Relaxed structures from a DFT study of randomly placed Si vacancies in ZrSi2 (Cmcm); 5.9 per 100 lattice sites, or 9% of the Si sites

They can include metastable forms, forms that only their symmetry keeps from distorting, and reference structures, such as a clean host or a free molecule. Many lattices were held, and may come from another functional. Learned potentials proposed many of the starting structures, and made any amorphous part.

A periodic cell (124 Si and 68 Zr atoms), relaxed in PBEsol with the lattice free:
192
Lattice="0.0039 -14.4607 0.0046 3.6753 0.0037 -14.5771 14.7074 -0.0049 3.6458" pbc="T T T"
Zr 3.657 -12.943 -13.655
Si 5.538 -10.859 -13.692
Si 3.643 -8.073 -13.656
Si 7.344 -8.059 -13.658
Si 3.672 -3.622 -13.661
Si 7.322 -3.617 -13.67
Si 5.491 -0.746 -13.687
Zr 5.475 -5.758 -13.637
Si 5.507 -13.652 -11.85
Si 3.629 -10.833 -11.865
Si 7.334 -10.843 -11.867
Si 5.489 -3.616 -11.851
Si 9.218 -3.617 -11.866
Zr 7.343 -1.502 -11.85
Si 9.204 -13.694 -11.842
Si 12.887 -13.712 -11.85
Si 11.078 -10.844 -11.819
Si 14.736 -10.835 -11.818
Zr 5.504 -8.741 -11.838
Zr 9.192 -8.736 -11.848
Zr 12.892 -8.708 -11.832
Si 7.345 -6.471 -11.841
Si 14.697 -6.402 -11.793
Si 11.062 -6.319 -11.841
Zr 3.672 -1.489 -11.849
Zr 11.015 -1.511 -11.847
Zr 14.763 -1.51 -11.826
Si 3.63 -6.692 -11.729
Zr 14.72 -12.956 -10.063
Si 11.043 -7.981 -10.056
Zr 3.689 -12.972 -10.015
Zr 7.362 -12.967 -10.019
Zr 11.03 -12.981 -10.023
Si 9.196 -10.853 -10.015
Si 5.495 -10.831 -10.021
Si 12.876 -10.828 -10.011
Si 16.54 -10.821 -9.999
Si 7.324 -8.018 -10.005
Zr 16.598 -5.757 -9.994
Zr 5.515 -5.721 -10.022
Zr 9.176 -5.729 -10.012
Zr 12.87 -5.705 -9.988
Si 3.646 -3.627 -10.033
Si 7.338 -3.623 -10.024
Si 11.035 -3.624 -10.026
Si 14.728 -3.623 -10.011
Si 5.507 -0.782 -10.031
Si 9.198 -0.803 -10.026
Si 12.889 -0.825 -10.032
Si 16.546 -0.709 -10.003
Si 14.695 -7.859 -9.853
Si 3.661 -6.655 -8.339
Si 5.518 -13.689 -8.187
Si 9.207 -13.679 -8.19
Si 12.901 -13.63 -8.216
Si 16.514 -13.566 -8.174
Si 11.056 -10.86 -8.192
Si 3.65 -10.829 -8.222
Si 7.35 -10.845 -8.192
Zr 12.801 -8.753 -8.184
Zr 5.517 -8.748 -8.173
Zr 9.231 -8.734 -8.187
Si 11.063 -6.479 -8.201
Si 7.359 -6.427 -8.195
Si 5.501 -3.607 -8.191
Si 9.195 -3.612 -8.193
Si 12.893 -3.611 -8.202
Si 16.512 -3.646 -8.22
Zr 3.657 -1.484 -8.207
Zr 7.347 -1.492 -8.214
Zr 11.039 -1.493 -8.187
Zr 14.718 -1.476 -8.185
Zr 16.521 -8.772 -8.138
Zr 3.681 -12.981 -6.37
Zr 7.362 -12.989 -6.375
Zr 11.048 -12.985 -6.356
Si 1.866 -10.841 -6.356
Si 12.874 -10.831 -6.363
Si 3.684 -7.961 -6.382
Si 7.359 -8.001 -6.381
Zr 1.832 -5.753 -6.426
Zr 5.498 -5.717 -6.436
Zr 9.215 -5.731 -6.394
Zr 12.859 -5.691 -6.379
Zr 16.51 -5.736 -6.381
Si 3.661 -3.621 -6.374
Si 7.355 -3.625 -6.368
Si 14.711 -3.63 -6.387
Si 1.783 -0.769 -6.378
Si 5.504 -0.833 -6.351
Si 9.194 -0.815 -6.381
Si 12.877 -0.743 -6.375
Si 16.536 -0.744 -6.378
Zr 14.681 -12.962 -6.318
Si 5.526 -10.867 -6.348
Si 9.187 -10.845 -6.33
Si 16.563 -10.838 -6.343
Si 11.068 -7.813 -6.268
Si 11.043 -3.627 -6.348
Si 14.671 -6.6 -4.657
Si 11.076 -10.842 -4.564
Si 14.696 -10.835 -4.559
Zr 1.835 -8.716 -4.58
Zr 5.532 -8.745 -4.593
Zr 9.192 -8.729 -4.554
Zr 12.884 -8.733 -4.563
Zr 16.543 -8.746 -4.562
Si 7.358 -6.406 -4.559
Si 1.828 -3.632 -4.558
Zr 7.389 -1.51 -4.554
Zr 11.027 -1.495 -4.577
Zr 14.712 -1.515 -4.57
Si 1.827 -13.658 -4.549
Si 5.523 -13.659 -4.529
Si 9.209 -13.702 -4.54
Si 16.536 -13.642 -4.537
Si 3.649 -10.836 -4.519
Si 7.374 -10.848 -4.542
Si 3.704 -6.397 -4.55
Si 9.197 -3.627 -4.534
Si 12.833 -3.628 -4.52
Si 16.566 -3.637 -4.546
Zr 3.605 -1.498 -4.549
Si 12.873 -13.884 -4.419
Si 14.712 -8.001 -2.756
Si 11.029 -7.775 -2.85
Zr 3.659 -12.968 -2.732
Zr 7.404 -12.977 -2.726
Zr 11.031 -12.958 -2.708
Zr 14.694 -12.942 -2.7
Si 1.849 -10.84 -2.746
Si 9.207 -10.834 -2.735
Si 12.86 -10.837 -2.737
Si 3.712 -8.052 -2.748
Si 7.335 -7.995 -2.723
Zr 1.827 -5.755 -2.726
Zr 12.919 -5.76 -2.737
Zr 5.503 -5.711 -2.713
Zr 9.212 -5.702 -2.742
Si 3.67 -3.617 -2.74
Si 7.384 -3.623 -2.699
Si 11.08 -3.615 -2.738
Si 14.692 -3.613 -2.734
Si 5.516 -0.841 -2.747
Si 9.246 -0.836 -2.711
Si 1.774 -0.729 -2.718
Zr 12.829 -8.691 -0.952
Si 12.88 -13.955 -0.902
Si 5.53 -13.67 -0.931
Si 9.216 -13.716 -0.9
Si 1.803 -13.574 -0.909
Si 3.657 -10.852 -0.909
Si 7.388 -10.845 -0.918
Si 11.073 -10.843 -0.883
Si 14.669 -10.824 -0.887
Zr 1.853 -8.742 -0.905
Zr 5.527 -8.746 -0.877
Zr 9.224 -8.701 -0.936
Si 3.67 -6.494 -0.911
Si 14.721 -6.454 -0.909
Si 11.028 -6.354 -0.924
Si 7.384 -6.347 -0.915
Si 1.849 -3.626 -0.937
Si 5.546 -3.604 -0.917
Si 12.856 -3.625 -0.896
Zr 3.654 -1.489 -0.909
Zr 7.353 -1.498 -0.907
Zr 11.148 -1.502 -0.918
Zr 14.675 -1.514 -0.906
Zr 3.699 -12.977 0.919
Zr 7.375 -12.988 0.918
Zr 11.029 -12.956 0.907
Zr 14.685 -12.917 0.871
Si 5.54 -10.857 0.89
Si 9.182 -10.836 0.873
Si 12.848 -10.814 0.909
Si 14.685 -8.08 0.916
Si 7.391 -7.931 0.913
Si 11.015 -7.935 0.905
Zr 12.906 -5.769 0.931
Zr 5.476 -5.732 0.908
Zr 9.222 -5.631 0.927
Si 7.306 -3.628 0.905
Si 11.12 -3.599 0.904
Si 14.69 -3.61 0.917
Si 5.518 -0.797 0.902
Si 9.262 -0.849 0.905
Si 12.882 -13.843 2.638
Si 14.708 -6.501 2.744
Si 12.851 -3.63 2.712
Zr 12.801 -8.711 2.754
Zr 14.698 -1.516 2.753

A periodic cell (124 Si and 68 Zr atoms), relaxed in PBEsol with the lattice free:
192
Lattice="3.6775 0.0031 -14.6135 14.7149 -0.0012 3.6546 0.0009 -14.4325 3.6567" pbc="T T T"
Si 5.519 -0.765 -13.699
Si 3.688 -10.805 -11.87
Zr 5.504 -8.704 -11.875
Si 3.73 -6.411 -11.866
Si 5.551 -3.618 -11.868
Si 9.014 -3.577 -11.883
Zr 7.342 -1.461 -11.879
Zr 10.987 -1.486 -11.88
Zr 3.683 -1.481 -11.844
Si 7.388 -7.73 -10.211
Si 5.567 -10.817 -10.082
Zr 12.825 -5.665 -10.053
Si 3.653 -3.598 -10.057
Si 12.894 -0.907 -10.064
Si 16.54 -0.888 -10.056
Si 5.519 -0.765 -10.05
Zr 7.39 -12.953 -10.047
Zr 3.67 -12.927 -10.045
Si 9.227 -10.843 -10.041
Si 3.69 -7.993 -10.047
Si 11.08 -8.008 -10.005
Zr 5.525 -5.692 -10.018
Zr 9.236 -5.678 -10.036
Si 7.375 -3.601 -10.024
Si 9.205 -0.847 -10.024
Si 14.708 -6.623 -8.368
Zr 5.556 -8.695 -8.253
Si 9.214 -13.693 -8.201
Si 12.879 -13.686 -8.207
Si 5.523 -13.611 -8.222
Si 3.696 -10.817 -8.224
Si 7.366 -10.824 -8.237
Si 11.032 -10.82 -8.226
Si 14.728 -10.816 -8.226
Zr 9.173 -8.696 -8.25
Zr 12.885 -8.727 -8.223
Zr 16.585 -8.694 -8.209
Si 3.677 -6.403 -8.224
Si 7.377 -6.435 -8.233
Si 11.056 -6.391 -8.201
Si 5.5 -3.59 -8.2
Si 9.202 -3.6 -8.21
Si 12.896 -3.633 -8.181
Si 16.565 -3.603 -8.213
Zr 3.715 -1.489 -8.178
Zr 7.322 -1.471 -8.183
Zr 11.042 -1.503 -8.192
Zr 14.74 -1.494 -8.166
Si 1.837 -0.527 -6.531
Zr 14.753 -12.956 -6.396
Zr 3.69 -12.923 -6.405
Zr 7.358 -12.924 -6.38
Zr 11.023 -12.935 -6.399
Si 5.513 -10.818 -6.401
Si 9.223 -10.813 -6.401
Si 16.533 -10.821 -6.409
Si 11.057 -8.098 -6.409
Si 3.699 -8.005 -6.409
Si 7.361 -7.995 -6.393
Si 14.707 -8.027 -6.411
Zr 12.913 -5.752 -6.378
Zr 5.526 -5.718 -6.402
Zr 9.201 -5.728 -6.387
Zr 16.546 -5.733 -6.406
Si 3.668 -3.588 -6.381
Si 7.384 -3.597 -6.406
Si 11.086 -3.625 -6.424
Si 14.704 -3.619 -6.422
Si 9.2 -0.81 -6.389
Si 12.873 -0.763 -6.386
Si 16.569 -0.588 -6.258
Si 5.525 -0.575 -6.241
Si 9.207 -13.667 -4.563
Si 16.556 -13.713 -4.571
Si 12.883 -13.645 -4.602
Si 3.658 -10.836 -4.57
Si 7.365 -10.815 -4.559
Si 11.039 -10.834 -4.569
Si 14.73 -10.844 -4.574
Zr 1.863 -8.693 -4.567
Zr 5.523 -8.707 -4.565
Zr 9.188 -8.705 -4.564
Zr 16.574 -8.708 -4.574
Si 11.067 -6.478 -4.592
Si 14.722 -6.476 -4.558
Si 3.687 -6.427 -4.575
Si 7.358 -6.433 -4.568
Si 1.856 -3.594 -4.576
Si 5.515 -3.564 -4.562
Si 9.192 -3.605 -4.575
Si 12.889 -3.615 -4.563
Si 16.557 -3.599 -4.567
Zr 3.632 -1.493 -4.626
Zr 7.382 -1.52 -4.573
Zr 11.035 -1.5 -4.557
Zr 14.693 -1.502 -4.566
Si 5.482 -13.662 -4.55
Zr 12.887 -8.743 -4.546
Zr 5.523 -5.72 -2.757
Zr 9.213 -5.744 -2.78
Zr 3.691 -12.9 -2.722
Zr 7.359 -12.913 -2.75
Zr 11.041 -12.946 -2.728
Zr 14.722 -12.948 -2.749
Si 12.885 -10.853 -2.725
Si 1.862 -10.812 -2.704
Si 5.532 -10.821 -2.692
Si 9.231 -10.817 -2.702
Si 16.512 -10.84 -2.718
Si 3.687 -7.997 -2.744
Si 7.354 -7.991 -2.722
Si 11.057 -7.998 -2.733
Si 14.722 -8.036 -2.727
Zr 1.856 -5.703 -2.737
Zr 12.894 -5.725 -2.741
Zr 16.551 -5.731 -2.731
Si 3.742 -3.568 -2.732
Si 7.381 -3.604 -2.711
Si 11.023 -3.624 -2.698
Si 14.707 -3.6 -2.712
Si 9.168 -0.764 -2.741
Si 1.903 -0.728 -2.735
Si 12.879 -0.748 -2.728
Si 1.882 -13.635 -0.914
Si 9.162 -13.642 -0.918
Si 12.911 -13.594 -0.888
Si 3.718 -10.819 -0.903
Si 7.335 -10.818 -0.902
Si 11.049 -10.821 -0.896
Si 14.754 -10.844 -0.902
Zr 1.884 -8.678 -0.874
Zr 5.505 -8.681 -0.921
Zr 9.221 -8.678 -0.911
Zr 12.881 -8.726 -0.92
Si 14.705 -6.465 -0.879
Si 3.707 -6.435 -0.903
Si 7.375 -6.358 -0.899
Si 11.05 -6.37 -0.905
Si 1.857 -3.595 -0.928
Si 5.529 -3.589 -0.94
Si 9.195 -3.645 -0.939
Si 12.892 -3.595 -0.903
Zr 3.674 -1.473 -0.917
Zr 7.365 -1.51 -0.938
Zr 11.038 -1.502 -0.947
Zr 14.78 -1.465 -0.941
Zr 3.681 -12.885 0.924
Zr 7.399 -12.879 0.938
Zr 10.984 -12.916 0.917
Zr 14.748 -12.899 0.947
Si 1.842 -10.808 0.895
Si 9.209 -10.794 0.925
Si 7.36 -8.057 0.88
Si 14.707 -8.09 0.941
Si 11.062 -7.959 0.931
Zr 1.846 -5.695 0.893
Zr 5.546 -5.678 0.904
Zr 9.196 -5.705 0.938
Zr 12.889 -5.694 0.94
Si 3.695 -3.6 0.885
Si 14.698 -3.589 0.922
Si 9.2 -0.913 0.934
Si 12.88 -0.866 0.888
Si 5.535 -0.808 0.881
Si 3.717 -7.775 1.046
Si 5.539 -13.797 2.605
Si 1.867 -13.602 2.746
Si 12.873 -13.598 2.747
Si 3.683 -10.822 2.739
Si 14.715 -10.794 2.747
Zr 9.193 -8.665 2.747
Si 7.311 -6.573 2.732
Si 14.723 -6.428 2.727
Si 7.634 -4.215 2.721
Zr 11.084 -1.575 2.729
Zr 14.77 -1.473 2.726
Si 9.199 -13.679 2.766
Si 7.395 -10.833 2.76
Si 11.037 -10.808 2.768
Zr 5.558 -8.756 2.762
Zr 12.875 -8.705 2.767
Si 12.961 -3.587 2.75
Si 11.03 -6.539 2.857
Si 9.231 -10.814 4.531
Zr 7.357 -12.965 4.558
Zr 11.034 -12.972 4.579
Zr 14.739 -12.926 4.578
Si 12.825 -10.809 4.588
Si 14.692 -7.975 4.564
Zr 12.926 -5.69 4.578
Si 14.705 -3.591 4.556
Si 12.87 -13.742 6.391

A periodic cell (124 Si and 68 Zr atoms), relaxed in PBEsol with the lattice free:
192
Lattice="3.6831 0.003 -14.6187 -14.7001 0.0024 -3.6466 -3.6771 14.4406 -0.0016" pbc="T T T"
Si -9.226 3.617 -17.379
Si -11.024 6.377 -17.36
Si -11.012 10.833 -17.382
Zr -11.048 1.481 -17.289
Zr -12.888 8.707 -17.346
Si -12.847 13.718 -17.35
Si -1.812 0.817 -15.515
Si -9.145 0.868 -15.514
Si -5.522 0.88 -15.522
Si -11.017 3.602 -15.485
Si -3.678 3.621 -15.527
Zr -12.83 5.717 -15.525
Zr -9.236 5.718 -15.493
Zr -5.463 5.729 -15.533
Zr -1.836 5.727 -15.498
Si -11.023 7.963 -15.523
Si -7.351 7.972 -15.531
Si -3.659 8.005 -15.505
Si -12.862 10.83 -15.517
Si -9.183 10.824 -15.513
Si -5.502 10.832 -15.522
Zr -14.677 12.948 -15.546
Zr -11.024 12.95 -15.527
Zr -7.347 12.944 -15.535
Zr -3.659 12.948 -15.527
Zr -11.017 1.487 -13.681
Zr -7.346 1.533 -13.665
Zr -3.655 1.507 -13.689
Zr 0.023 1.481 -13.658
Si -12.866 3.615 -13.682
Si -9.202 3.618 -13.674
Si -5.493 3.635 -13.69
Si -1.79 3.615 -13.71
Si 1.861 3.598 -13.708
Si -7.345 6.405 -13.702
Si -3.668 6.411 -13.694
Si 0.018 6.461 -13.686
Zr -12.825 8.741 -13.7
Zr -9.164 8.713 -13.703
Zr -5.538 8.712 -13.69
Zr -1.774 8.705 -13.705
Si -14.719 10.847 -13.68
Si -11.011 10.826 -13.686
Si -7.35 10.828 -13.699
Si -3.658 10.824 -13.705
Si 0.013 10.838 -13.704
Si -12.879 13.687 -13.707
Si -9.189 13.704 -13.712
Si -5.508 13.651 -13.705
Si -1.831 13.702 -13.71
Si -11.05 6.603 -13.602
Si -9.179 0.798 -11.863
Si -5.506 0.82 -11.864
Si -1.836 0.78 -11.865
Si -10.998 3.617 -11.893
Si -3.694 3.639 -11.867
Zr -12.862 5.707 -11.857
Zr -9.188 5.725 -11.861
Zr -5.495 5.75 -11.875
Zr -1.844 5.733 -11.889
Si -3.656 8.023 -11.897
Si -12.843 10.822 -11.876
Si -9.179 10.814 -11.857
Si -5.513 10.841 -11.86
Zr -14.67 12.945 -11.857
Zr -3.675 12.938 -11.904
Zr -11.02 12.952 -11.872
Zr -7.344 12.952 -11.888
Si -7.326 3.648 -11.832
Si -0.015 3.622 -11.806
Si -7.377 7.829 -11.791
Si -1.833 10.833 -11.838
Si 1.843 0.564 -11.743
Si 0.027 7.803 -11.748
Zr -11.045 1.479 -10.077
Zr -3.664 1.52 -10.06
Zr -0.006 1.482 -10.052
Si -14.701 6.445 -10.053
Si -11.008 6.606 -10.115
Zr -12.899 8.713 -10.067
Zr -9.224 8.716 -10.063
Zr -1.81 8.692 -10.071
Zr -5.489 8.757 -10.088
Si -3.632 10.832 -10.063
Zr -7.356 1.5 -10.043
Si -12.873 3.608 -10.021
Si -9.205 3.639 -10.015
Si -5.541 3.645 -10.041
Si -1.806 3.621 -10.046
Si -3.68 6.48 -10.029
Si -14.685 10.84 -10.025
Si -11.035 10.808 -10.046
Si -7.391 10.815 -10.036
Si -16.554 13.64 -10.039
Si -12.858 13.63 -10.044
Si -5.471 13.63 -10.03
Si -9.173 13.667 -10.042
Si 1.832 0.521 -8.35
Si 0.001 3.613 -8.261
Zr -12.849 5.727 -8.269
Si 0.04 7.819 -8.314
Si -7.341 7.882 -8.328
Si -9.146 10.813 -8.252
Si -12.865 0.85 -8.213
Si -9.193 0.769 -8.22
Si -5.504 0.811 -8.211
Si -1.854 0.803 -8.22
Si -11.023 3.622 -8.236
Si -7.339 3.638 -8.234
Zr -5.552 5.748 -8.219
Zr -1.817 5.724 -8.219
Zr -9.191 5.761 -8.227
Si -14.703 7.999 -8.215
Si -11.055 8.022 -8.207
Si -3.687 8.095 -8.22
Si -12.866 10.822 -8.225
Si -1.809 10.828 -8.245
Zr -11.021 12.924 -8.244
Zr -7.358 12.935 -8.224
Zr -3.65 12.893 -8.22
Zr -14.711 12.96 -8.215
Zr 0.037 1.468 -6.455
Zr -10.989 1.518 -6.383
Zr -7.369 1.511 -6.397
Zr -3.682 1.499 -6.389
Si -9.214 3.641 -6.407
Si -5.484 3.645 -6.386
Si -1.79 3.606 -6.383
Si -14.744 6.378 -6.406
Si -11.047 6.4 -6.397
Si -3.688 6.442 -6.445
Si -7.345 6.517 -6.405
Zr -12.913 8.722 -6.388
Zr -9.151 8.722 -6.423
Zr -1.797 8.722 -6.421
Zr -5.548 8.754 -6.382
Si -14.725 10.838 -6.413
Si -7.369 10.854 -6.384
Si -12.838 13.622 -6.387
Si -9.204 13.612 -6.399
Si -5.494 13.592 -6.404
Si -16.541 13.736 -6.376
Si -9.177 0.788 -4.567
Si -5.525 0.788 -4.584
Si -1.814 0.842 -4.594
Si -12.876 0.903 -4.552
Si -7.332 3.633 -4.576
Si -3.683 3.64 -4.612
Si -0.029 3.601 -4.65
Zr -12.873 5.72 -4.562
Zr -1.848 5.741 -4.643
Zr -9.164 5.756 -4.578
Zr -5.51 5.762 -4.587
Si -3.677 7.901 -4.552
Si -14.715 7.957 -4.553
Si -11.029 8.01 -4.584
Si -7.351 8.058 -4.558
Si -16.559 10.823 -4.555
Si -12.877 10.825 -4.563
Si -9.169 10.833 -4.592
Si -5.508 10.841 -4.571
Si -1.858 10.823 -4.582
Zr -14.718 12.955 -4.563
Si -14.695 3.586 -4.489
Si -11.013 3.636 -4.545
Zr -11.032 12.931 -4.527
Zr -7.352 12.979 -4.538
Zr -3.674 12.973 -4.53
Zr -3.703 1.522 -2.752
Si -9.195 3.634 -2.777
Si -11.036 10.814 -2.76
Si -7.348 10.836 -2.791
Si -3.677 10.825 -2.764
Zr -11.011 1.525 -2.743
Zr -7.33 1.516 -2.733
Zr 0 1.582 -2.743
Si -5.459 3.659 -2.747
Si -11.036 6.377 -2.727
Si -7.304 6.468 -2.737
Zr -12.87 8.701 -2.718
Zr -9.189 8.705 -2.723
Zr -5.515 8.725 -2.73
Zr -1.833 8.712 -2.738
Si -12.873 13.695 -2.721
Si -9.191 13.685 -2.735
Si -5.51 13.733 -2.735
Si -3.665 7.773 -1.029
Si -1.838 0.891 -0.92
Si -3.668 3.613 -0.892
Zr -1.847 5.692 -0.86
Si -5.495 10.824 -0.9
Zr -3.673 12.977 -0.911
